Relaxed structures: Hg0.4375Mg0.5625S0.375Se0.625/Hg0.0625Cd0.375Mg0.5625S0.875Te0.125 on MgSe0.875Te0.125(001)

Each layer is strained to the substrate's lattice, and an alloy is one quasirandom cell.

Bulk Hg0.0625Cd0.375Mg0.5625S0.875Te0.125, strained in its (001) plane (6 Cd, 1 Hg, 9 Mg, 14 S and 2 Te atoms), relaxed in r2SCAN+rVV10:
32
Lattice="8.4839 0 0 0 8.4839 0 0 0 11.1271" pbc="T T T"
Mg 4.22 4.264 0.645
Hg 0.027 4.271 0.654
Mg 0.008 8.476 0.807
Mg 4.235 8.478 0.763
S 6.285 4.243 2.013
S 2.134 8.409 2.028
S 6.351 8.477 1.98
S 2.205 4.299 2.086
Cd 2.145 2.084 3.385
Cd 6.341 2.098 3.407
Mg 2.141 6.387 3.413
Cd 6.338 6.38 3.425
S 0.058 6.429 4.711
S 0.006 2.041 4.766
S 4.176 6.43 4.809
S 4.238 2.032 4.862
Mg 4.222 4.24 5.925
Cd 0.039 4.248 6.035
Cd 0.01 8.458 6.301
Mg 4.217 8.457 6.266
S 6.294 8.424 7.641
Te 2.196 4.24 7.749
Te 6.31 4.299 7.679
S 2.181 8.482 7.703
Mg 2.14 1.931 9.216
Cd 6.337 1.977 9.189
Mg 2.142 6.554 9.218
Mg 6.339 6.564 9.229
S 0.051 1.997 10.53
S 4.24 6.429 10.536
S 0.001 6.511 10.462
S 4.179 2.071 10.601

A superlattice of the two layers (9 Cd, 12 Hg, 27 Mg, 29 S, 17 Se and 2 Te atoms), relaxed in r2SCAN:
96
Lattice="8.4839 0 0 0 8.4839 0 0 0 34.1772" pbc="T T T"
Mg 0.053 4.259 0.558
Mg 4.19 4.258 0.614
Mg 0.094 8.472 0.555
Hg 4.169 8.465 0.654
Se 6.38 4.262 1.933
Se 6.453 8.468 2.001
Se 2.103 4.252 2.101
S 2.006 8.476 2.104
Mg 2.088 2.049 3.448
Mg 2.086 6.437 3.48
Hg 6.428 2.15 3.564
Hg 6.43 6.333 3.615
Se 4.163 2.077 4.96
Se 4.162 6.4 5
Se 0.118 2.177 5.093
Se 0.118 6.332 5.135
Hg 4.124 4.225 6.527
Hg 4.241 0.012 6.643
Mg 0.076 4.241 6.618
Hg 0.009 0.033 6.683
Se 6.38 4.142 7.979
S 6.344 0.038 8.101
S 2.046 4.238 8.078
S 2.149 0.007 8.157
Mg 2.159 2.139 9.383
Mg 2.179 6.347 9.355
Mg 6.296 2.054 9.492
Hg 6.352 6.335 9.509
Se 0.022 2.101 10.832
S 4.193 2.191 10.765
S 4.132 6.293 10.83
Se 0.13 6.371 10.917
Hg 4.128 0.017 12.197
Mg 4.187 4.224 12.169
Mg 0.1 0.024 12.33
Mg 0.037 4.21 12.286
Se 6.371 0.006 13.64
Se 6.324 4.225 13.594
Se 2.148 4.221 13.74
S 2.069 0.011 13.798
Mg 2.144 6.405 15.115
Mg 2.145 2.069 15.154
Hg 6.32 6.336 15.222
Hg 6.325 2.134 15.258
Se 0.086 2.055 16.701
Se 4.136 6.347 16.734
Se 0.081 6.434 16.658
Se 4.136 2.126 16.771
Mg 4.227 4.248 18.214
Hg 0.066 4.26 18.19
Mg 0.013 8.47 18.214
Mg 4.221 8.466 18.165
S 6.346 8.475 19.404
S 6.306 4.244 19.537
S 2.132 8.412 19.483
S 2.228 4.293 19.656
Cd 2.152 2.05 20.909
Cd 6.343 2.068 20.894
Mg 2.142 6.414 20.913
Cd 6.337 6.41 20.913
S 0.059 6.442 22.214
S 0.001 2.037 22.278
S 4.177 6.448 22.315
S 4.253 2.03 22.379
Mg 4.216 4.251 23.432
Cd 0.037 4.255 23.541
Cd 0.02 8.458 23.82
Mg 4.232 8.462 23.786
S 2.198 0.003 25.222
Te 6.303 4.314 25.194
S 6.297 8.421 25.158
Te 2.196 4.244 25.269
Mg 2.149 1.928 26.741
Cd 6.321 1.981 26.693
Mg 2.158 6.565 26.739
Mg 6.336 6.575 26.755
S 0.047 1.98 28.03
S 0.004 6.545 27.967
S 4.181 2.057 28.142
S 4.248 6.45 28.079
Hg 0.015 4.275 29.222
Mg 4.238 4.265 29.288
Mg 0.004 0.001 29.468
Mg 4.237 8.479 29.472
S 6.31 4.251 30.63
S 6.366 0.003 30.704
S 2.186 4.323 30.657
S 2.116 8.426 30.729
Cd 2.118 2.158 32.014
Mg 2.118 6.351 32.044
Cd 6.369 2.149 32.093
Cd 6.369 6.345 32.103
S 4.158 6.293 33.41
S 0.086 6.36 33.439
S 0.031 2.129 33.493
S 4.215 2.189 33.47
